Relaxed crystal structures

Sc3WO7 (C2221), relaxed in r2SCAN+U:
{"group": "C222_1", "cell": {"a": 7.186, "b": 9.994, "c": 7.003}, "sites": [["Sc", "4a", 0.0388, 0, 0], ["Sc", "8c", 0.2306, 0.2637, 0.7556], ["W", "4a", 0.5041, 0, 0], ["O", "4b", 0, 0.1309, 0.25], ["O", "4b", 0, 0.5895, 0.25], ["O", "4b", 0, 0.8606, 0.25], ["O", "8c", 0.1915, 0.3689, 0.0398], ["O", "8c", 0.2111, 0.3769, 0.4696]]}

NaNdFeWO6 (P21), relaxed in r2SCAN+U:
{"group": "P2_1", "cell": {"a": 5.519, "b": 5.634, "c": 7.791, "beta": 89.96}, "sites": [["Na", "2a", 0.2443, 0, 0.5005], ["Nd", "2a", 0.2613, 0.0851, 0.0003], ["Fe", "2a", 0.2495, 0.5385, 0.254], ["W", "2a", 0.2453, 0.5333, 0.7325], ["O", "2a", 0.0355, 0.215, 0.2804], ["O", "2a", 0.0741, 0.2455, 0.7169], ["O", "2a", 0.1616, 0.5104, 0.9974], ["O", "2a", 0.3342, 0.56, 0.5079], ["O", "2a", 0.4448, 0.8009, 0.8063], ["O", "2a", 0.4781, 0.8355, 0.1939]]}

Pb2CoWO6 (C2/m), relaxed in r2SCAN+U:
{"group": "C2/m", "cell": {"a": 9.746, "b": 5.647, "c": 5.71, "beta": 125.49}, "sites": [["Pb", "4i", 0.25, 0, 0.7391], ["Co", "2a", 0, 0, 0], ["W", "2d", 0, 0.5, 0.5], ["O", "4i", 0.2623, 0, 0.2042], ["O", "8j", 0.034, 0.2596, 0.2976]]}

GdCuW2O8 (P-1), relaxed in r2SCAN+U:
{"group": "P-1", "cell": {"a": 7.03, "b": 7.288, "c": 7.391, "alpha": 114.44, "beta": 115.89, "gamma": 90.57}, "sites": [["Gd", "2i", 0.1775, 0.285, 0.4517], ["Cu", "2i", 0.2727, 0.6844, 0.0583], ["W", "2i", 0.2523, 0.2955, 0.0191], ["W", "2i", 0.3516, 0.8919, 0.7048], ["O", "2i", 0.0308, 0.3067, 0.0823], ["O", "2i", 0.1363, 0.9842, 0.8007], ["O", "2i", 0.1722, 0.3346, 0.7753], ["O", "2i", 0.1807, 0.6342, 0.5576], ["O", "2i", 0.2869, 0.9817, 0.5033], ["O", "2i", 0.3843, 0.1831, 0.2614], ["O", "2i", 0.4483, 0.5435, 0.2416], ["O", "2i", 0.4849, 0.8292, 0.017]]}

Li2NiW2O8 (P-1), relaxed in r2SCAN+U:
{"group": "P-1", "cell": {"a": 4.904, "b": 5.595, "c": 5.825, "alpha": 108.88, "beta": 91.48, "gamma": 115.45}, "sites": [["Li", "2i", 0.4684, 0.9315, 0.2549], ["Ni", "1a", 0, 0, 0], ["W", "2i", 0.2372, 0.4661, 0.6679], ["O", "2i", 0.012, 0.7526, 0.1883], ["O", "2i", 0.0484, 0.7211, 0.6683], ["O", "2i", 0.457, 0.2752, 0.5425], ["O", "2i", 0.466, 0.241, 0.0769]]}

Li2CuW2O8 (P-1), relaxed in r2SCAN+U:
{"group": "P-1", "cell": {"a": 4.998, "b": 5.446, "c": 5.867, "alpha": 71.64, "beta": 85.19, "gamma": 66.73}, "sites": [["Li", "2i", 0.4388, 0.0795, 0.2272], ["Cu", "1a", 0, 0, 0], ["W", "2i", 0.2248, 0.5378, 0.6616], ["O", "2i", 0.1599, 0.294, 0.4309], ["O", "2i", 0.223, 0.2292, 0.9109], ["O", "2i", 0.2602, 0.7514, 0.8233], ["O", "2i", 0.3562, 0.7207, 0.3564]]}

KGdW2O8 (C2/c), relaxed in r2SCAN+U:
{"group": "C2/c", "cell": {"a": 10.72, "b": 10.483, "c": 7.563, "beta": 130.74}, "sites": [["K", "4e", 0, 0.2022, 0.25], ["Gd", "4e", 0, 0.7727, 0.25], ["W", "8f", 0.1958, 0.4999, 0.2349], ["O", "8f", 0.0238, 0.3928, 0.973], ["O", "8f", 0.1273, 0.0802, 0.6868], ["O", "8f", 0.1904, 0.4269, 0.4435], ["O", "8f", 0.2271, 0.1569, 0.1298]]}

RbGdW2O8 (C2/c), relaxed in r2SCAN+U:
{"group": "C2/c", "cell": {"a": 10.73, "b": 10.557, "c": 7.579, "beta": 130.44}, "sites": [["Rb", "4e", 0, 0.1985, 0.25], ["Gd", "4e", 0, 0.7729, 0.25], ["W", "8f", 0.1944, 0.4985, 0.7309], ["O", "8f", 0.0234, 0.3931, 0.9717], ["O", "8f", 0.1299, 0.0789, 0.6935], ["O", "8f", 0.1881, 0.4301, 0.4384], ["O", "8f", 0.2267, 0.157, 0.132]]}

GdWO4Br (P-1), relaxed in r2SCAN+U:
{"group": "P-1", "cell": {"a": 6.971, "b": 7.305, "c": 11.047, "alpha": 104.2, "beta": 107.94, "gamma": 93.71}, "sites": [["Gd", "2i", 0.1184, 0.3435, 0.2334], ["Gd", "2i", 0.1567, 0.1159, 0.7319], ["W", "2i", 0.2282, 0.8147, 0.1328], ["W", "2i", 0.2695, 0.5902, 0.6261], ["O", "2i", 0.0995, 0.0129, 0.1806], ["O", "2i", 0.1321, 0.6427, 0.1985], ["O", "2i", 0.1579, 0.7872, 0.7007], ["O", "2i", 0.1602, 0.7323, 0.959], ["O", "2i", 0.1636, 0.506, 0.4504], ["O", "2i", 0.2226, 0.4081, 0.6983], ["O", "2i", 0.4651, 0.3495, 0.3319], ["O", "2i", 0.5045, 0.1241, 0.7946], ["Br", "2i", 0.2395, 0.0005, 0.4802], ["Br", "2i", 0.3129, 0.2838, 0.0203]]}

Sr2CoWO6 (C2/m), relaxed in r2SCAN+U:
{"group": "C2/m", "cell": {"a": 9.719, "b": 5.596, "c": 5.647, "beta": 125.54}, "sites": [["Sr", "4i", 0.2512, 0, 0.7467], ["Co", "2a", 0, 0, 0], ["W", "2d", 0, 0.5, 0.5], ["O", "4i", 0.2608, 0, 0.2041], ["O", "8j", 0.03, 0.2595, 0.2917]]}
